Relaxed structures: Pnma SrH2(001) on P42/mnm TiO2(110)

3 cells of SrH2(001) on 4 of TiO2(110), with [100] along [1-10]; the film is strained by +2.9% and +2.7% in the plane and −1.3% along its normal. The learned potential PET-MAD placed the film on the substrate, for up to three pairs of terminations. DFT then relaxed up to 6 Å on each side of the interface, with the rest of the substrate held and the rest of the film rigid, and the same atoms of each slab alone.

The interface (60 H, 96 O, 30 Sr and 48 Ti atoms), relaxed in r2SCAN+rVV10:
234
Lattice="0 6.4877 0 -11.8296 0 0 0 0 50.4" pbc="T T F"
O -11.819 6.484 7.008
O -8.862 6.484 7.008
O -5.905 6.484 7.008
O -2.947 6.484 7.008
Ti -10.333 0.003 8.07
Ti -7.375 0.003 8.07
Ti -4.418 0.003 8.07
Ti -1.461 0.003 8.07
O -10.346 2.026 8.136
O -7.389 2.026 8.136
O -4.431 2.026 8.136
O -1.474 2.026 8.136
O -10.345 4.46 8.142
O -7.387 4.46 8.142
O -4.43 4.46 8.142
O -1.473 4.46 8.142
Ti -11.826 3.245 8.464
Ti -8.869 3.245 8.464
Ti -5.911 3.245 8.464
Ti -2.954 3.245 8.464
O -8.872 0.003 9.547
O -5.915 0.003 9.547
O -2.957 0.003 9.547
O 0 0.003 9.547
O -8.872 3.242 10.261
O -5.915 3.242 10.261
O -2.957 3.242 10.261
O 0 3.242 10.261
Ti -11.818 6.487 11.399
Ti -8.861 6.487 11.399
Ti -5.903 6.487 11.399
Ti -2.946 6.487 11.399
O -10.351 1.298 11.508
O -7.394 1.298 11.508
O -4.436 1.298 11.508
O -1.479 1.298 11.508
O -10.352 5.187 11.507
O -7.394 5.187 11.507
O -4.437 5.187 11.507
O -1.48 5.187 11.507
Ti -10.351 3.243 11.619
Ti -7.394 3.243 11.619
Ti -4.437 3.243 11.619
Ti -1.479 3.243 11.619
O -8.872 3.244 12.795
O -5.915 3.244 12.795
O -2.957 3.244 12.795
O 0 3.244 12.795
O -8.872 0 13.499
O -5.915 0 13.499
O -2.957 0 13.499
O 0 0 13.499
Ti -10.351 0 14.769
Ti -7.394 0 14.769
Ti -4.436 0 14.769
Ti -1.479 0 14.769
O -10.351 1.974 14.769
O -7.394 1.974 14.769
O -4.436 1.974 14.769
O -1.479 1.974 14.769
Ti -8.872 3.244 14.769
Ti -5.915 3.244 14.769
Ti -2.957 3.244 14.769
Ti 0 3.244 14.769
O -10.351 4.514 14.769
O -7.394 4.514 14.769
O -4.436 4.514 14.769
O -1.479 4.514 14.769
O -8.872 0 16.039
O -5.915 0 16.039
O -2.957 0 16.039
O 0 0 16.039
O -8.872 3.244 16.743
O -5.915 3.244 16.743
O -2.957 3.244 16.743
O 0 3.244 16.743
Ti -8.872 0 18.013
Ti -5.915 0 18.013
Ti -2.957 0 18.013
Ti 0 0 18.013
O -10.351 1.27 18.013
O -7.394 1.27 18.013
O -4.436 1.27 18.013
O -1.479 1.27 18.013
Ti -10.351 3.244 18.013
Ti -7.394 3.244 18.013
Ti -4.436 3.244 18.013
Ti -1.479 3.244 18.013
O -10.351 5.218 18.013
O -7.394 5.218 18.013
O -4.436 5.218 18.013
O -1.479 5.218 18.013
O -8.872 3.244 19.283
O -5.915 3.244 19.283
O -2.957 3.244 19.283
O 0 3.244 19.283
O -8.872 0 19.987
O -5.915 0 19.987
O -2.957 0 19.987
O 0 0 19.987
Ti -10.418 0.029 21.177
Ti -7.351 0.019 21.156
O -10.366 1.968 21.231
O -7.391 1.962 21.23
O -4.428 1.966 21.244
O -1.485 1.969 21.244
Ti -5.932 3.241 21.294
Ti -2.973 3.222 21.277
Ti -8.888 3.267 21.293
Ti -0.014 3.252 21.287
O -10.361 4.529 21.265
O -7.394 4.524 21.262
O -4.425 4.526 21.271
O -1.481 4.532 21.272
Ti -4.428 6.474 21.299
Ti -1.517 6.485 21.286
O -8.878 0.016 22.482
O -5.916 0.008 22.533
O -11.826 0.027 22.56
O -2.955 0.028 22.584
O -8.883 3.18 23.172
O -5.894 3.198 23.192
O -2.94 3.212 23.231
O -0.024 3.208 23.217
Ti -8.874 6.422 24.233
Ti -7.384 3.162 24.547
O -7.434 5.178 24.531
Ti -5.958 6.368 24.531
Ti -11.805 6.468 24.549
Ti -2.979 0.041 24.588
Ti -10.365 3.233 24.552
Ti -4.414 3.252 24.563
Ti -1.481 3.306 24.573
O -10.334 5.201 24.572
O -4.42 5.208 24.612
O -10.27 1.187 24.694
O -7.45 1.167 24.651
O -4.484 1.202 24.702
O -1.457 1.215 24.725
O -1.474 5.225 24.653
O -11.794 3.155 25.738
O -8.858 3.215 25.663
O -5.933 3.188 25.687
O -2.967 3.133 25.769
H -6.109 6.364 26.367
H -11.627 0.03 26.459
H -3.029 0.101 26.494
Sr -1.305 1.796 27.434
Sr -9.26 1.818 27.532
Sr -5.018 1.753 27.453
H -1.274 4.121 27.921
H -5.106 4.063 27.987
H -9.159 4.197 27.955
H -7.149 2.169 28.588
H -11.175 2.283 28.741
H -3.174 2.266 28.805
Sr -7.089 4.697 28.949
Sr -11.175 4.773 28.963
Sr -3.185 4.76 28.976
H -9.168 0.162 29.427
H -5.156 0.141 29.465
H -1.242 0.167 29.465
H -9.109 3.221 30.544
H -5.254 3.257 30.595
H -1.236 3.298 30.6
Sr -7.161 1.445 31.014
Sr -11.123 1.462 31.044
Sr -3.221 1.454 31.058
H -7.169 5.457 31.247
H -11.107 5.464 31.273
H -3.221 5.457 31.284
H -9.139 0.822 32.321
H -5.196 0.822 32.321
H -1.253 0.822 32.321
Sr -9.139 4.841 32.586
Sr -5.196 4.841 32.586
Sr -1.253 4.841 32.586
H -11.11 2.968 33.09
H -7.167 2.968 33.09
H -3.224 2.968 33.09
H -11.111 6.211 34.112
H -7.167 6.211 34.112
H -3.224 6.211 34.112
Sr -9.139 1.598 34.617
Sr -5.196 1.598 34.617
Sr -1.253 1.598 34.617
H -9.139 4.065 34.882
H -5.196 4.065 34.882
H -1.253 4.065 34.882
H -11.11 2.203 35.915
H -7.167 2.203 35.915
H -3.224 2.203 35.915
Sr -11.111 4.671 36.181
Sr -7.168 4.671 36.181
Sr -3.224 4.671 36.181
H -9.139 0.057 36.685
H -5.196 0.057 36.685
H -1.252 0.057 36.685
H -9.139 3.301 37.708
H -5.195 3.301 37.708
H -1.252 3.301 37.708
Sr -11.111 1.427 38.212
Sr -7.167 1.427 38.212
Sr -3.224 1.427 38.212
H -11.11 5.447 38.477
H -7.167 5.447 38.477
H -3.224 5.447 38.477
H -9.139 0.831 39.497
H -5.196 0.831 39.497
H -1.253 0.831 39.497
Sr -9.138 4.836 39.727
Sr -5.195 4.836 39.727
Sr -1.252 4.836 39.727
H -11.113 3.003 40.22
H -7.169 3.003 40.22
H -3.226 3.003 40.22
H -11.115 6.219 41.183
H -7.172 6.219 41.183
H -3.228 6.219 41.183
Sr -9.14 1.556 41.863
Sr -5.197 1.556 41.863
Sr -1.253 1.556 41.863
H -9.14 3.983 41.973
H -5.197 3.983 41.973
H -1.253 3.983 41.973
H -11.112 2.318 43.148
H -7.168 2.318 43.148
H -3.225 2.318 43.148
Sr -11.109 4.748 43.141
Sr -7.165 4.748 43.141
Sr -3.222 4.748 43.141
H -9.132 6.116 43.569
H -5.188 6.116 43.569
H -1.245 6.116 43.569

The strained slab of Pnma SrH2(001) alone (60 H and 30 Sr atoms), relaxed in r2SCAN+rVV10:
90
Lattice="0 6.4877 0 -11.8296 0 0 0 0 30.24" pbc="T T F"
H -11.113 0.071 6.937
H -7.169 0.071 6.937
H -3.226 0.071 6.938
H -9.141 3.875 7.344
H -5.197 3.875 7.344
H -1.254 3.875 7.344
Sr -9.141 1.448 7.383
Sr -5.197 1.449 7.384
Sr -1.254 1.448 7.384
H -11.113 2.203 8.531
H -7.17 2.204 8.531
H -3.226 2.204 8.531
Sr -11.112 4.642 8.659
Sr -7.169 4.642 8.659
Sr -3.225 4.642 8.659
H -9.142 6.468 9.337
H -5.198 6.469 9.337
H -1.255 6.469 9.337
H -9.142 3.198 10.247
H -5.199 3.198 10.247
H -1.256 3.198 10.247
Sr -11.114 1.362 10.8
Sr -7.171 1.362 10.8
Sr -3.228 1.362 10.8
H -11.114 5.361 11.003
H -7.171 5.361 11.003
H -3.228 5.361 11.003
H -9.143 0.752 12.045
H -5.199 0.752 12.045
H -1.256 0.752 12.045
Sr -9.143 4.771 12.31
Sr -5.199 4.771 12.31
Sr -1.256 4.771 12.31
H -11.113 2.898 12.815
H -7.17 2.898 12.815
H -3.227 2.898 12.815
H -11.114 6.141 13.837
H -7.171 6.141 13.837
H -3.228 6.141 13.837
Sr -9.143 1.528 14.342
Sr -5.199 1.528 14.342
Sr -1.256 1.528 14.342
H -9.143 3.996 14.606
H -5.2 3.996 14.606
H -1.256 3.996 14.606
H -11.114 2.133 15.64
H -7.171 2.133 15.64
H -3.228 2.133 15.64
Sr -11.114 4.602 15.905
Sr -7.171 4.602 15.905
Sr -3.228 4.602 15.905
H -9.143 6.475 16.409
H -5.199 6.475 16.409
H -1.256 6.475 16.409
H -9.142 3.232 17.432
H -5.199 3.232 17.432
H -1.256 3.232 17.432
Sr -11.114 1.357 17.936
Sr -7.171 1.357 17.936
Sr -3.228 1.357 17.936
H -11.114 5.378 18.201
H -7.171 5.378 18.201
H -3.227 5.378 18.201
H -9.143 0.761 19.221
H -5.199 0.761 19.221
H -1.256 0.761 19.221
Sr -9.142 4.767 19.452
Sr -5.199 4.767 19.452
Sr -1.256 4.767 19.452
H -11.116 2.933 19.944
H -7.173 2.933 19.944
H -3.23 2.933 19.944
H -11.118 6.149 20.907
H -7.175 6.149 20.907
H -3.232 6.149 20.907
Sr -9.143 1.486 21.587
Sr -5.2 1.486 21.587
Sr -1.257 1.486 21.587
H -9.143 3.914 21.698
H -5.2 3.914 21.698
H -1.257 3.914 21.698
H -11.115 2.249 22.873
H -7.172 2.249 22.873
H -3.229 2.249 22.873
Sr -11.112 4.678 22.866
Sr -7.169 4.678 22.866
Sr -3.226 4.678 22.866
H -9.135 6.046 23.293
H -5.192 6.046 23.293
H -1.249 6.046 23.293
